Computed properties of Mg2PtAg3O6 (C2/m)

The starting structure is a guess, made by putting other elements into another crystal's structure, and relaxing or resizing it with learned potentials.

The geometry is from r2SCAN (our DFT code, 500 eV cutoff) under symmetry constraints. Single-point runs followed with the hybrid HSE06 (our DFT code). Values from PBEsol (our DFT code) and the machine-learned potential MACE-MPA-0 follow a separate relaxation.

Computing times, on virtual CPUs of a shared AMD EPYC server
Method | k-points | One run
r2SCAN (our DFT code) | 8×8×6 | 84 s on 2 CPUs
r2SCAN (VASP) | 8×8×6 | not given
PBEsol (our DFT code) | 8×8×6 | 70 s on 1 CPU
mBEEF (VASP) | 8×8×6 | not given
r2SCAN (our DFT code, second run) | 8×8×6 | 67 s on 1 CPU
HSE06 (our DFT code) | 8×8×6 | 77 s on 12 CPUs
MACE-MPA-0 | n/a | under 1 s on 1 CPU
One run is the wall time to compute the 12-atom cell from scratch, at fixed geometry with those k-points, plus any analysis of its bands, orbitals and charges, which differs between methods.

HSE06 tends to make a metal's bands too wide and its moments too large, so a GGA is often nearer to measurement. The density of states is a broadened average over interpolated bands, and can be 20% or more from the value at the Fermi level itself.

Property | r2SCAN | HSE06 | PBEsol | MACE-MPA-0
Formation energy (eV/atom) | −1.286 | n/a | −1.180 | −1.251
Volume per atom (Å³) | 12.49 | n/a | 12.39 | 13.02
Bulk modulus (GPa) | n/a | n/a | 126 | 93
Density of states within 0.4 eV of E_F (states/eV per atom) | 0.46 | 0.32 | 0.47 | n/a
Shear modulus (GPa) | n/a | n/a | 39 | 34
Debye temperature from elasticity (K) | n/a | n/a | 334 | 312

It has no band gap in r2SCAN, and the states at the Fermi level are mainly O p, Pt d and Ag d. It has none in HSE06 either.

At 0 K, PBEsol finds no imaginary vibration at the zone centre.

The crystal is monoclinic (C2/m). Its primitive cell in extended XYZ format, in Å:
12
Lattice="2.6529 -4.5959 -0.0039 2.6529 4.5959 -0.0039 -1.7615 0 6.1515" pbc="T T T"
O 0.053 0 2.046
O 3.491 0 4.097
O 2.627 -1.492 2.043
O 0.917 1.492 4.101
O 0.917 -1.492 4.101
O 2.627 1.492 2.043
Mg 1.772 -3.065 3.072
Mg 1.772 3.065 3.072
Ag 0 0 0
Ag 2.653 -1.466 -0.004
Ag 2.653 1.466 -0.004
Pt 1.772 0 3.072